Relaxed structures: CoCu on amorphous ZrO2

The learned potential PET-MAD made the oxide and the electrode by melting and quenching. DFT then relaxed the atoms toward forces of 0.1 eV/Å.

A periodic stack of oxide and electrode (Co53Cu53O84Zr42), relaxed in r2SCAN:
232
Lattice="10.5 0 0 0 10.5 0 0 0 25.9655" pbc="T T T"
Zr 1.426 6.158 0.233
Zr 9.758 9.48 0.538
Zr 10.374 2.503 0.716
O 8.406 7.779 0.659
Zr 7.13 1.192 0.86
O 0.854 4.374 0.979
O 3.847 0.512 1.06
O 5.566 2.84 1.112
O 0.588 7.903 1.137
O 0.59 0.525 1.166
O 5.361 8.235 1.179
O 8.304 2.949 1.273
O 8.042 10.007 1.641
Zr 7.056 4.569 1.724
O 5.202 5.717 1.768
O 2.914 2.712 1.936
O 2.467 6.175 2.094
O 2.921 8.852 2.228
Zr 2.268 0.284 2.348
Zr 7.428 8.099 2.35
O 6.271 1.021 2.847
O 0.176 2.702 2.796
O 7.972 6.048 2.767
Zr 4.226 7.3 2.757
Zr 1.693 4.207 2.99
Zr 4.729 2.521 3.146
Zr 1.207 7.735 3.181
O 0.382 5.803 3.49
O 9.158 8.218 3.468
O 6.357 3.872 3.568
O 0.933 9.771 3.628
O 5.905 7.827 3.819
O 8.953 0.787 4.001
O 3.275 1.022 3.966
O 3.591 4.15 3.957
O 2.881 7.393 4.389
Zr 9.229 6.321 4.514
Zr 6.969 0.732 4.751
Zr 9.954 2.503 4.763
O 1.313 3.432 4.923
O 8.976 4.335 4.91
O 5.343 2.073 5.12
Zr 9.944 9.761 5.053
O 0.314 7.748 5.327
Zr 6.833 4.08 5.54
O 7.914 9.415 5.508
O 5.424 9.967 5.548
O 7.409 6.293 5.646
O 7.868 2.278 5.799
Zr 3.754 0.532 5.884
O 0.06 0.963 6.014
Zr 3.167 3.96 5.958
Zr 6.191 8.039 5.996
O 5.09 4.524 6.369
Zr 2.369 7.48 6.447
O 4.454 7.294 6.615
O 2.602 9.557 6.58
O 2.109 5.446 6.685
O 3.246 2.185 6.952
Cu 7.901 9.944 7.382
Cu 7.809 6.425 7.619
Cu 9.769 1.029 7.83
Cu 7.465 1.974 7.794
Cu 5.099 2.523 8.16
Co 5.355 6.635 8.196
Cu 1.286 4.865 8.409
Cu 9.175 3.679 8.476
Cu 2.909 9.395 8.609
Cu 6.693 4.441 8.715
Cu 9.236 8.344 8.73
Cu 2.975 1.346 8.837
Co 1.083 7.715 8.877
Co 6.796 8.508 8.932
Cu 5.35 0.209 8.959
Cu 9.721 6.013 9.031
Cu 3.173 6.453 9.221
Cu 0.786 2.256 9.316
Cu 4.355 4.421 9.446
Co 7.697 0.177 9.526
Co 4.785 8.252 9.714
Co 7.494 6.606 9.931
Cu 9.973 10.398 9.906
Co 6.697 2.264 10.039
Cu 9.148 2.115 10.386
Cu 1.689 0.128 10.526
Cu 2.343 3.747 10.454
Co 10.479 4.224 10.474
Co 1.166 6.121 10.506
Co 4.309 2.224 10.557
Co 8.124 4.348 10.616
Co 5.455 6.184 10.627
Co 2.504 8.151 10.72
Co 3.969 10.163 10.843
Cu 0.112 8.364 10.932
Co 8.284 8.707 10.947
Co 6.207 9.633 11.065
Co 5.756 4.043 11.359
Cu 9.327 6.294 11.486
Cu 3.251 5.81 11.687
Cu 8.233 0.495 11.898
Cu 0.872 2.193 11.863
Co 5.702 1.293 12.005
Co 4.574 7.991 11.971
Co 6.907 7.277 12.105
Co 7.556 2.763 12.22
Co 3.081 1.214 12.33
Cu 0.001 10.253 12.397
Co 3.712 3.464 12.52
Co 9.527 3.879 12.496
Cu 1.303 4.588 12.612
Co 1.119 7.045 12.589
Co 2.524 9.408 12.593
Co 7.463 5.062 12.784
Co 9.343 8.071 13.111
Co 4.83 10.017 13.079
Cu 5.18 5.812 13.154
Cu 7.265 9.344 13.287
Co 9.717 1.835 13.622
Co 5.769 3.363 13.597
Co 3.169 7.4 13.714
Co 9.701 5.84 13.807
Co 1.522 0.539 14.031
Cu 7.181 1.15 14.069
Co 4.414 1.6 14.095
Co 2.161 2.73 14.14
Co 3.056 5.048 14.188
Co 7.527 6.89 14.326
Co 5.447 8.1 14.278
Cu 0.967 8.64 14.325
Cu 8.099 3.489 14.505
Co 0.106 3.84 14.711
Co 1.323 6.211 14.745
Cu 9.425 10.112 14.682
Co 3.301 9.604 14.815
Co 6.289 4.878 15.201
Co 5.45 10.396 15.345
Co 4.11 3.614 15.435
Co 4.512 6.356 15.434
Cu 9.611 7.602 15.556
Co 7.364 8.832 15.616
Co 0.499 1.645 15.721
Co 8.831 1.768 15.826
Co 5.926 2.252 15.842
Cu 3.054 1.226 16.035
Cu 8.598 5.278 15.977
Co 2.733 7.8 15.966
Cu 1.156 9.921 16.311
Co 7.413 0.373 16.514
Cu 1.822 3.448 16.498
Cu 6.759 6.75 16.694
Cu 5.022 8.449 16.711
Cu 0.34 5.55 16.752
Cu 2.774 5.556 16.822
Co 7.434 3.377 17.048
Cu 9.938 3.403 17.152
Cu 9.43 9.506 17.157
Cu 5.171 4.92 17.327
Cu 0.873 7.805 17.473
Cu 3.154 9.735 17.503
Cu 5.305 0.494 17.64
Cu 3.914 2.764 17.634
Cu 9.022 6.965 17.77
Cu 1.379 1.246 17.968
Cu 7.209 8.857 17.952
Cu 9.167 1.27 18.102
O 7.039 3.61 18.864
O 4.993 5.559 19.243
O 5.78 0.804 19.538
O 8.741 5.785 19.528
O 3.732 2.463 19.589
Zr 6.833 6.558 19.682
O 1.453 7.518 19.689
O 2.263 5.105 19.838
Zr 0.307 5.847 19.842
O 7.215 8.574 19.871
O 8.604 1.593 19.955
Zr 1.046 9.518 19.977
O 1.737 0.955 20.066
Zr 5.381 3.576 20.068
O 0.154 3.736 20.105
Zr 8.602 3.564 20.246
Zr 3.463 6.822 20.206
O 3.287 9.062 20.259
Zr 3.984 0.412 20.411
Zr 7.442 0.029 20.48
O 9.63 9.591 20.611
Zr 2.103 3.204 20.704
O 6.874 4.857 21.108
O 5.367 7.241 21.051
O 3.933 4.192 21.484
O 6.126 2.527 21.746
O 10.444 6.071 21.784
O 5.698 10.197 21.879
O 3.066 6.706 22.147
O 3.375 1.278 22.171
O 1.157 9.023 22.205
O 8.947 3.369 22.3
O 8.102 0.365 22.516
Zr 9.607 9.418 22.64
O 1.609 3.652 22.671
Zr 5.867 8.226 22.697
O 7.928 8.115 22.793
Zr 6.599 4.258 23.086
O 0.073 0.716 23.274
Zr 3.316 4.809 23.316
Zr 5.517 1.302 23.381
Zr 10.272 4.919 23.422
O 8.182 5.435 23.514
O 4.153 8.956 23.547
O 5.233 5.751 23.581
Zr 2.341 8.026 23.563
Zr 8.947 1.896 23.727
Zr 2.031 0.945 23.781
O 4.645 3.213 23.937
O 1.691 6.015 24.087
O 7.044 2.49 24.233
O 3.957 0.967 24.647
O 9.683 8.777 24.62
Zr 8.227 7.082 24.742
O 6.183 7.809 24.726
O 9.976 3.298 24.763
O 2.087 9.723 24.808
O 10.035 6.095 25.124
O 6.136 0.177 25.323
O 1.817 2.217 25.327
O 3.291 7.492 25.52
O 3.488 4.779 25.565
O 8.994 0.956 25.689
Zr 5.082 6.318 25.748
Zr 4.295 9.526 25.716
O 6.98 5.483 25.853
Zr 3.733 2.662 25.951

A periodic stack of oxide and electrode (Co53Cu53O84Zr42), relaxed in r2SCAN:
232
Lattice="10.5 0 0 0 10.5 0 0 0 26.1982" pbc="T T T"
Zr 6.723 5.932 0.174
O 5.714 10.178 0.287
Zr 6.962 1.431 0.396
Zr 1.907 3.61 0.449
O 2.922 1.757 0.515
Zr 9.225 3.812 0.671
O 0.418 5.171 0.944
O 2.754 6.895 1.316
Zr 8.947 9.309 1.35
O 10.488 7.73 1.4
O 0.173 2.648 1.572
O 7.54 3.297 1.605
Zr 1.877 8.891 1.682
O 8.532 5.609 1.795
O 5.599 1.674 2.049
O 5.735 5.547 2.013
O 0.261 10.18 2.024
O 3.206 3.874 2.068
O 8.261 0.68 2.185
O 3.317 10.267 2.402
Zr 3.659 1.844 2.528
Zr 3.702 5.802 2.749
O 7.912 8.306 2.656
Zr 10.366 6.159 2.827
Zr 10.309 1.342 3.116
Zr 7.255 4.818 3.223
O 1.766 1.808 3.565
O 2.194 8.281 3.578
O 1.629 5.551 3.699
O 5.869 10.049 3.669
Zr 6.928 1.337 3.787
O 4.642 7.39 3.754
O 8.77 2.423 4.045
O 6.198 3.356 4.054
O 9.195 5.04 4.243
Zr 4.014 9.375 4.183
O 10.153 7.522 4.374
Zr 7.091 8.596 4.423
O 4.062 1.464 4.579
O 4.018 4.895 4.653
O 6.995 6.396 4.727
O 8.152 10.313 4.785
O 0.148 0.643 5.159
Zr 1.398 7.988 5.454
Zr 2.09 1.404 5.561
O 0.718 3.275 5.611
Zr 2.081 4.814 5.632
O 2.602 9.854 5.573
Zr 5.091 3.091 5.803
Zr 4.999 6.534 5.76
O 5.356 8.595 5.801
O 6.574 1.739 5.919
Zr 9.276 3.068 5.908
Zr 9.018 6.353 5.885
O 2.981 6.824 6.037
O 8.207 8.211 6.234
O 0.551 6.128 6.343
O 3.074 3.115 6.399
Zr 9.251 10.168 6.484
O 5.67 4.838 6.642
O 8.611 4.657 6.911
O 0.322 8.934 6.87
O 9.078 1.583 7.153
Cu 6.072 1.227 7.824
Cu 5.403 9.081 7.753
Cu 7.639 7.784 8.098
Cu 1.272 5.858 8.186
Cu 1.538 9.881 8.241
Cu 3.766 0.462 8.339
Cu 6.059 4.055 8.345
Cu 2.784 3.822 8.398
Cu 10.294 7.956 8.674
Cu 4.208 6.939 8.826
Cu 9.737 1.971 8.924
Cu 7.543 10.089 8.868
Cu 8.589 4.72 8.968
Co 1.854 1.595 9.286
Cu 4.535 2.419 9.417
Co 0.727 3.716 9.639
Cu 9.757 10.096 9.625
Cu 6.527 6.074 9.703
Co 6.064 8.444 9.919
Cu 3.83 9.201 9.88
Co 1.996 7.737 9.955
Cu 4.512 4.693 10.107
Co 5.777 0.489 10.221
Co 2.332 5.444 10.214
Cu 10.367 6.035 10.159
Co 8.43 7.612 10.295
Cu 6.84 3.236 10.403
Co 1.496 10.075 10.59
Co 8.342 1.243 10.8
Co 3.401 0.854 10.949
Co 0.38 1.751 11.041
Co 2.523 3.067 10.997
Co 9.261 3.428 10.987
Co 0.078 8.222 11.128
Co 4.171 7.031 11.181
Co 7.62 9.621 11.228
Co 8.316 5.454 11.377
Co 0.794 4.562 11.761
Cu 4.877 2.785 11.872
Co 6.666 7.368 11.861
Cu 5.904 5.106 11.965
Co 1.717 6.763 11.998
Co 9.954 10.272 11.982
Cu 5.323 9.4 12.09
Cu 2.887 8.966 12.255
Co 6.619 1.167 12.358
Cu 3.4 5.022 12.423
Co 1.661 0.574 12.641
Co 8.682 8.133 12.603
Co 9.155 1.882 12.841
Co 7.339 3.381 12.83
Co 10.097 6.383 12.895
Cu 4.08 0.737 13.204
Cu 0.973 2.746 13.222
Co 9.414 4.213 13.264
Co 4.914 6.91 13.308
Co 8.14 10.189 13.399
Co 7.835 6.039 13.529
Cu 0.501 8.589 13.472
Cu 3.281 2.991 13.722
Cu 1.356 5.122 14.046
Cu 2.69 7.344 14.172
Co 6.72 8.237 14.164
Co 5.751 2.385 14.259
Co 4.42 9.012 14.298
Co 6.123 0.116 14.408
Cu 10.308 0.404 14.393
Cu 5.842 4.861 14.37
Cu 2.065 9.757 14.695
Co 7.942 1.499 14.833
Co 9.095 7.685 14.819
Co 3.635 5.24 14.871
Cu 1.868 1.585 15.231
Cu 10.146 2.837 15.175
Co 9.712 5.432 15.241
Cu 7.814 3.89 15.256
Co 0.821 7.114 15.541
Co 4.959 7.162 15.547
Co 4.011 0.445 15.619
Co 8.178 9.667 15.596
Co 4.424 3.272 15.85
Cu 7.281 6.383 15.803
Co 2.151 3.844 15.893
Co 10.395 9.126 16.088
Co 5.709 9.349 16.227
Co 5.911 1.389 16.415
Co 3.364 8.778 16.394
Cu 9.774 0.882 16.731
Cu 2.972 6.465 16.831
Cu 5.297 5.318 16.911
Cu 1.861 0.03 17.173
Cu 7.899 2.391 17.199
Cu 9.725 3.85 17.233
Cu 9.479 6.947 17.161
Co 3.522 1.969 17.434
Cu 0.92 5.474 17.386
Cu 7.297 7.97 17.473
Cu 1.13 2.365 17.556
Cu 7.585 4.859 17.562
Co 1.236 8.088 17.595
Cu 7.451 0.065 17.707
Co 5.654 3.147 17.803
Co 4.348 10.383 17.845
Cu 3.28 4.314 17.929
Cu 4.859 7.575 17.914
Cu 9.567 1.824 18.935
O 7.926 8.946 19.096
O 4.376 9.045 19.182
O 0.795 5.269 19.366
O 6.084 3.172 19.618
O 1.371 8.348 19.601
Zr 9.781 8.588 19.831
Zr 2.416 6.365 19.935
Zr 4.117 2.742 19.958
O 3.429 4.615 20.057
Zr 6.18 9.355 20.067
O 9.758 0.13 20.161
O 9.004 3.245 20.287
Zr 2.825 9.737 20.426
O 9.066 6.579 20.662
O 2.777 1.363 20.835
Zr 10.167 4.824 20.89
O 7.025 0.478 21.025
O 3.417 7.7 21.115
Zr 7.195 3.339 21.265
O 6.379 7.783 21.284
O 4.677 9.929 21.615
O 1.278 6.114 21.893
O 9.615 8.802 21.926
Zr 8.899 0.223 22.009
O 5.312 2.538 22.044
O 1.6 9.898 22.096
O 6.301 4.971 22.213
O 0.636 3.536 22.326
Zr 7.861 6.571 22.41
O 8.703 4.571 22.505
Zr 1.834 1.511 22.613
Zr 4.675 7.93 22.701
O 7.826 2.069 22.791
Zr 5.85 0.703 22.914
O 10.294 1.252 23.129
O 3.098 3.345 23.126
Zr 0.797 8.202 23.277
O 7.47 10.008 23.424
Zr 1.838 4.844 23.485
O 3.962 5.934 23.46
Zr 4.984 4.138 23.572
O 9.491 6.881 23.606
Zr 9.418 3.037 23.737
O 6.566 7.336 23.773
O 2.882 8.155 23.77
O 3.044 0.863 23.958
O 5.033 9.556 24.082
O 1.285 6.465 24.7
O 5.646 1.648 24.829
O 0.589 3.601 24.942
O 0.096 8.739 25.001
Zr 6.777 8.985 25.109
O 5.949 4.538 25.252
O 8.627 5.177 25.436
O 8.536 2.446 25.5
O 3.003 4.797 25.502
Zr 3.3 6.988 25.452
Zr 3.932 0.252 25.611
Zr 9.964 6.772 25.633
O 5.263 7.288 25.948
O 8.144 10.313 25.99
O 8.063 7.694 26.186
O 2.884 9.081 26.159

A periodic stack of oxide and electrode (Co53Cu53O84Zr42), relaxed in r2SCAN:
232
Lattice="10.5 0 0 0 10.5 0 0 0 25.9165" pbc="T T T"
O 2.901 2.166 0.008
Zr 4.059 4.009 0.195
O 5.693 5.283 0.193
Zr 7.636 9.48 0.17
O 9.334 3.267 0.287
Zr 7.544 2.129 0.421
O 1.707 8.077 0.451
O 5.465 2.394 0.617
O 9.735 8.872 0.846
O 0.828 0.736 0.892
O 2.82 5.453 0.859
O 3.317 10.323 1.131
O 8.05 5.687 1.212
O 6.146 0.086 1.261
O 8.611 0.577 1.268
O 0.221 5.757 1.475
Zr 6.143 6.728 1.558
O 1.153 3.267 1.672
O 4.703 8.15 1.732
Zr 2.474 1.552 2.124
Zr 9.363 7.17 2.113
O 7.423 8.321 2.103
Zr 2.723 8.568 2.108
O 7.548 3.07 2.335
O 3.814 3.468 2.321
Zr 9.548 3.926 2.35
Zr 10.031 10.469 2.557
Zr 2.197 4.806 2.832
Zr 5.603 9.696 3.105
O 1.698 10.281 3.066
O 4.275 0.901 3.226
O 10.029 1.957 3.227
Zr 5.733 2.437 3.174
O 2.388 6.847 3.204
O 10.465 8.356 3.328
O 5.945 6.149 3.396
O 8.915 5.633 3.484
O 6.683 0.784 3.968
O 0.446 4.331 3.989
O 3.822 8.952 4.04
O 2.295 2.189 4.177
O 9.118 10.145 4.366
O 3.079 4.943 4.747
O 6.436 8.87 4.789
O 5.534 3.214 4.914
Zr 2.757 0.092 4.974
Zr 0.404 2.364 5.124
Zr 6.648 6.819 5.128
Zr 2.925 7.057 5.176
Zr 9.596 5.46 5.398
O 8.737 7.389 5.399
Zr 10.417 8.742 5.45
O 0.797 0.447 5.586
O 0.794 6.628 5.707
Zr 7.609 10.306 5.659
O 9.243 3.37 5.848
O 2.01 8.799 5.786
Zr 3.593 3.314 5.944
O 7.468 5.171 5.873
O 4.789 6.903 5.962
O 3.82 1.234 6.229
O 1.655 3.216 6.54
O 7.196 1.397 6.79
Zr 6.917 3.436 6.769
O 9.223 9.608 6.873
O 4.984 3.95 7.293
Cu 0.847 6.176 7.641
Cu 9.615 3.825 7.735
Cu 6.178 8.328 7.788
Cu 4.481 6.674 7.854
Cu 4.266 0.81 8.052
Cu 8.473 8.181 8.25
Cu 10.401 10.291 8.309
Cu 1.478 3.772 8.384
Cu 6.619 0.145 8.468
Cu 8.607 1.773 8.896
Co 9.271 5.934 8.922
Co 5.432 4.745 8.975
Cu 2.481 7.407 8.966
Co 7.727 4.248 9.192
Cu 4.356 8.912 9.178
Co 3.127 5.13 9.254
Cu 0.212 8.104 9.318
Cu 2.435 10.361 9.284
Cu 0.829 1.679 9.363
Cu 5.862 2.452 9.444
Co 7.106 6.466 9.586
Cu 3.279 2.278 9.944
Co 0.751 5.758 9.943
Cu 10.074 3.625 10.01
Cu 8.768 9.881 10.001
Co 6.608 8.745 10.068
Co 4.827 0.405 10.343
Co 4.852 6.704 10.28
Co 7.027 0.793 10.768
Co 0.686 10.116 10.816
Co 7.914 2.919 10.947
Cu 8.803 7.716 10.892
Co 1.848 3.945 11.011
Cu 2.657 8.579 11.013
Co 9.581 1.275 11.11
Co 4.245 4.356 11.07
Co 6.421 4.905 11.24
Co 2.685 6.139 11.182
Cu 8.837 5.341 11.293
Co 1.308 1.818 11.709
Cu 0.556 7.675 11.659
Co 3.023 0.289 11.771
Co 5.888 2.588 11.84
Cu 4.863 8.74 11.819
Co 6.734 7.099 11.94
Co 9.819 3.254 12.334
Cu 7.176 9.48 12.256
Cu 3.604 2.532 12.548
Co 9.548 9.69 12.459
Co 5.231 0.531 12.634
Cu 0.568 5.432 12.579
Co 4.715 6.254 12.579
Co 7.996 1.287 12.79
Co 2.945 4.808 13.014
Co 1.33 9.654 13.033
Co 7.663 3.73 13.088
Cu 2.553 7.361 13.178
Co 10.358 1.196 13.344
Cu 5.287 4.134 13.601
Co 1.252 3.25 13.652
Cu 8.842 5.825 13.655
Co 3.599 9.649 13.759
Co 2.243 1.169 13.881
Cu 0.083 7.535 14.007
Cu 8.109 8.151 13.968
Co 6.212 1.998 14.104
Co 4.931 7.879 14.138
Cu 6.61 6.049 14.383
Co 9.668 3.689 14.535
Cu 6.278 9.91 14.474
Co 10.162 9.919 14.719
Co 1.782 5.478 14.804
Co 3.187 3.563 14.913
Co 4.099 5.803 14.911
Co 4.327 1.076 14.968
Cu 8.535 1.491 15.087
Co 7.33 3.733 15.351
Cu 2.716 7.857 15.416
Co 0.409 1.702 15.502
Cu 2.045 10.145 15.614
Co 10.187 5.606 15.671
Co 5.136 3.067 15.945
Cu 8.223 9.617 15.986
Cu 6.331 7.84 16.117
Co 1.084 3.798 16.189
Co 8.614 7.203 16.157
Cu 6.539 0.93 16.299
Cu 0.38 8.11 16.276
Cu 4.507 9.483 16.302
Cu 2.562 1.925 16.498
Co 9.333 3.185 16.714
Cu 5.898 5.335 16.714
Co 3.51 4.49 17.006
Co 8.233 5.08 16.972
Cu 1.79 6.227 17.016
Cu 4.205 7.071 17.108
Cu 0.218 10.37 17.111
Cu 4.554 1.161 17.457
Cu 7.027 2.953 17.538
Cu 8.692 0.947 17.584
Cu 2.35 8.804 17.611
Co 9.901 6.46 17.864
Cu 6.819 9.535 17.936
Cu 0.553 2.103 18.006
Co 9.241 8.7 17.996
Co 7.564 6.968 18.218
O 1.161 6.171 18.867
O 3.629 4.466 18.979
O 4.197 1.171 19.326
O 6.593 3.033 19.402
O 2.327 9.494 19.406
Zr 7.624 4.776 19.612
Zr 4.391 9.598 19.574
O 10.059 8.431 19.69
Zr 3.06 6.276 19.785
Zr 4.664 3.001 19.854
O 6.394 9.68 19.936
O 0.674 1.744 19.965
Zr 0.58 10.156 20.111
O 7.013 6.698 20.223
O 4.505 7.594 20.151
O 9.403 4.579 20.496
Zr 0.042 6.385 20.52
Zr 8.085 8.691 20.476
O 1.798 7.368 21.211
Zr 0.146 3.117 21.291
O 1.297 4.835 21.392
O 9.201 10.274 21.364
O 6.218 4.318 21.535
O 3.926 5.494 21.563
O 4.031 10.122 21.659
O 4.027 2.624 21.758
O 9.24 7.274 21.761
Zr 5.74 6.49 21.879
O 1.442 10.116 21.951
O 6.77 1.107 22.387
O 7.167 8.62 22.45
O 9.258 2.559 22.532
Zr 2.793 0.944 22.701
O 1.627 2.617 22.734
Zr 2.708 4.476 22.916
O 4.566 7.9 22.89
Zr 2.491 8.204 22.893
Zr 5.857 2.88 22.955
Zr 5.611 9.796 22.966
Zr 8.72 0.754 23.077
O 7.178 6.089 23.355
Zr 8.82 7.568 23.659
O 4.61 1.146 23.795
O 2.534 6.342 23.846
O 0.603 7.965 24.023
O 4.347 3.934 24.054
O 2.544 9.956 24.24
O 9.083 9.479 24.348
O 0.069 1.028 24.375
O 7.113 3.391 24.549
O 9.624 5.939 24.708
O 1.478 4.256 24.759
O 7.464 0.767 24.862
O 5.621 9.463 24.937
Zr 7.686 5.251 25.155
Zr 0.565 9.683 25.247
Zr 1.152 6.241 25.434
O 7.513 7.536 25.431
Zr 0.734 2.542 25.587
Zr 4.623 0.544 25.784

A periodic stack of oxide and electrode (Co53Cu53O84Zr42), relaxed in r2SCAN:
232
Lattice="10.5 0 0 0 10.5 0 0 0 25.7811" pbc="T T T"
O 5.835 3.811 0.015
Zr 7.414 5.276 0.066
O 7.87 0.033 0.175
O 8.389 3.191 0.192
Zr 4.018 6.316 0.151
Zr 6.721 1.882 0.286
O 2.047 6.06 0.381
O 10.209 1.469 0.958
O 7.971 7.265 1.02
O 0.223 3.982 1.128
O 3.638 8.148 1.209
O 2.533 0.47 1.362
O 10.202 9.363 1.475
O 5.245 1.288 1.592
O 10.497 6.671 1.65
O 3.021 3.96 1.949
O 5.19 6.139 1.922
O 6.046 9.052 1.9
O 7.768 4.731 2.056
Zr 9.152 3.131 2.233
Zr 1.477 5.252 2.208
O 7.63 1.744 2.25
Zr 0.803 0.472 2.463
Zr 9.138 7.855 2.606
Zr 3.815 2.282 2.654
Zr 6.565 0.171 3.063
Zr 4.525 7.905 3.088
O 2.446 6.802 3.284
Zr 6.316 5.245 3.428
O 2.114 1.755 3.623
O 10.037 1.76 3.599
O 5.234 3.512 3.645
O 0.008 4.357 3.635
O 8.301 9.47 3.733
O 7.658 6.83 3.866
O 0.489 9.754 4.109
O 4.962 1.05 4.178
O 10.191 7.088 4.323
O 3.313 9.09 4.275
O 5.82 9.071 4.399
O 4.957 6.418 4.612
O 7.662 4.093 4.679
Zr 1.58 7.988 4.675
O 7.525 1.135 4.972
Zr 0.975 2.987 4.958
Zr 9.407 0.327 5.128
Zr 9.211 5.38 5.185
Zr 6.102 2.609 5.316
O 2.636 4.036 5.261
Zr 7.467 8.232 5.503
Zr 4.596 10.102 5.78
O 0.277 1.447 6.127
Zr 3.772 5.45 6.078
O 2.069 6.746 6.113
O 10.315 4.171 6.274
O 5.345 4.155 6.4
O 8.125 6.55 6.418
O 8.927 9.33 6.368
O 5.217 1.345 6.722
O 6.032 8.999 6.855
Cu 1.568 0.62 7.39
Cu 2.813 9.104 7.495
Cu 3.623 1.976 7.768
Cu 0.317 2.992 7.895
Cu 1.627 6.92 8.024
Co 4.939 8.198 8.204
Cu 8.1 6.741 8.307
Cu 9.205 9.353 8.339
Cu 5.023 4.066 8.374
Co 6.706 9.555 8.565
Cu 6.111 1.547 8.663
Co 3.957 6.196 8.752
Cu 2.53 4.013 8.938
Cu 8.581 2.484 9.125
Cu 9.905 4.993 9.092
Cu 10.303 0.91 9.237
Cu 7.237 4.475 9.152
Cu 1.155 9.387 9.198
Cu 3.932 10.454 9.276
Cu 2.092 1.604 9.588
Cu 10.234 7.404 9.643
Co 3.147 8.087 9.618
Co 5.98 6.571 9.823
Cu 4.288 2.483 10.1
Co 7.653 0.328 10.166
Co 2.203 6.068 10.19
Co 7.835 8.348 10.157
Cu 0.292 3.063 10.306
Co 5.58 8.954 10.424
Co 8.268 6.134 10.544
Co 4.303 4.871 10.645
Co 9.659 9.713 10.715
Co 6.878 2.545 10.801
Co 5.466 0.656 11.088
Co 8.681 3.971 11.075
Co 1.182 0.178 11.333
Cu 2.344 3.473 11.419
Cu 0.192 5.582 11.366
Cu 1.395 8.153 11.374
Co 9.229 1.488 11.532
Co 6.466 4.912 11.478
Cu 4.311 7.209 11.547
Cu 3.425 9.529 11.613
Cu 6.805 7.31 12.114
Cu 9.46 7.768 12.069
Co 7.889 9.511 12.237
Cu 5.038 2.981 12.323
Cu 3.291 1.272 12.384
Co 2.432 5.781 12.372
Co 7.127 1.114 12.682
Co 10.233 3.478 12.658
Co 5.672 9.652 12.738
Cu 8.828 5.624 12.897
Co 0.961 1.635 13.031
Co 4.576 5.292 12.979
Co 10.004 10.214 12.968
Cu 7.468 3.436 13.088
Co 0.767 7.24 13.455
Co 2.924 7.775 13.509
Co 1.645 9.695 13.469
Cu 2.84 3.545 13.723
Co 0.754 5.035 13.791
Co 9.208 1.86 13.865
Cu 5.253 7.452 13.9
Cu 6.767 5.56 13.979
Co 3.897 9.735 14.104
Cu 5.223 1.209 14.18
Co 8.074 7.902 14.217
Cu 5.206 3.635 14.632
Cu 8.113 10.34 14.555
Co 2.965 5.803 14.725
Co 9.125 4.078 14.775
Cu 2.698 1.372 14.858
Co 10.188 8.782 14.92
Co 0.727 2.99 14.982
Co 9.806 6.412 14.978
Co 7.252 2.179 15.112
Cu 6.116 9.199 15.226
Cu 0.286 0.586 15.285
Co 1.454 7.384 15.689
Co 4.961 5.729 15.78
Co 6.846 6.967 15.874
Cu 3.959 8.008 15.873
Cu 2.134 9.7 15.911
Co 1.124 5.086 16.023
Cu 7.041 4.42 16.12
Co 4.351 0.025 16.197
Cu 3.033 3.627 16.248
Cu 9.289 2.215 16.363
Cu 5.011 2.269 16.568
Cu 6.706 0.465 16.688
Co 9.078 7.489 16.709
Co 9.33 5.033 16.803
Cu 8.948 10.239 16.795
Co 3.07 5.926 17.092
Cu 2.687 1.372 17.334
Co 0.321 8.951 17.265
Cu 0.75 3.199 17.396
Cu 7.223 8.658 17.509
Cu 7.241 2.62 17.581
Co 5.031 4.63 17.716
Co 0.52 6.572 17.66
Co 7.421 6.111 17.843
Co 5.179 7.076 17.79
Cu 2.628 8.188 17.824
Co 5.031 9.47 17.901
O 0.223 9.922 18.923
O 0.283 2.871 19.241
O 5.406 0.016 19.45
O 2.651 1.136 19.355
O 7.23 2.255 19.465
O 4.646 3.947 19.531
O 0.164 6.48 19.498
Zr 7.388 0.233 19.601
O 8.059 5.488 19.552
O 5.072 7.892 19.628
O 2.519 7.968 19.828
Zr 10.055 4.629 19.934
Zr 3.762 6.15 19.86
Zr 0.588 1.072 20.115
Zr 6.636 4.035 20.136
Zr 7.006 7.249 20.066
Zr 0.513 8.351 20.127
Zr 3.694 9.784 20.289
O 8.223 8.883 20.396
Zr 3.314 2.752 20.485
O 2.338 4.694 20.511
O 9.182 0.964 20.813
O 5.599 5.946 21.197
O 8.516 3.854 21.254
O 1.744 9.866 21.276
O 1.494 2.192 21.581
O 4.011 1.053 21.665
O 6.896 0.214 21.775
O 6.199 3.021 21.887
O 0.142 5.13 21.861
O 3.161 6.777 22.042
O 7.961 6.92 22.107
O 10.451 8.393 22.123
O 4.426 8.945 22.089
Zr 8.105 1.951 22.352
O 3.557 3.522 22.418
Zr 8.473 9.036 22.529
Zr 2.085 5.076 22.626
Zr 8.828 5.236 22.883
Zr 2.079 8.492 23.004
Zr 5.132 7.114 23.058
Zr 5.261 0.166 23.176
Zr 2.423 1.796 23.358
O 9.027 0.272 23.453
O 9.286 3.151 23.509
O 6.57 8.792 23.523
Zr 5.305 3.584 23.663
O 1.218 6.662 23.741
O 7.019 4.85 23.764
O 2.985 10.283 23.773
O 6.712 1.727 23.99
O 4.19 5.375 24.027
O 1.604 3.671 24.13
O 4.247 1.915 24.308
O 3.667 7.862 24.432
O 0.783 1.222 24.484
O 9.044 8.445 24.674
O 9.328 5.601 24.875
O 1.176 8.967 24.989
Zr 10.454 3.007 25.138
O 5.999 6.845 25.148
O 5.238 10.056 25.237
Zr 9.909 10.311 25.301
Zr 0.213 7.117 25.438
Zr 6.94 8.73 25.691
Zr 3.323 9.714 25.762
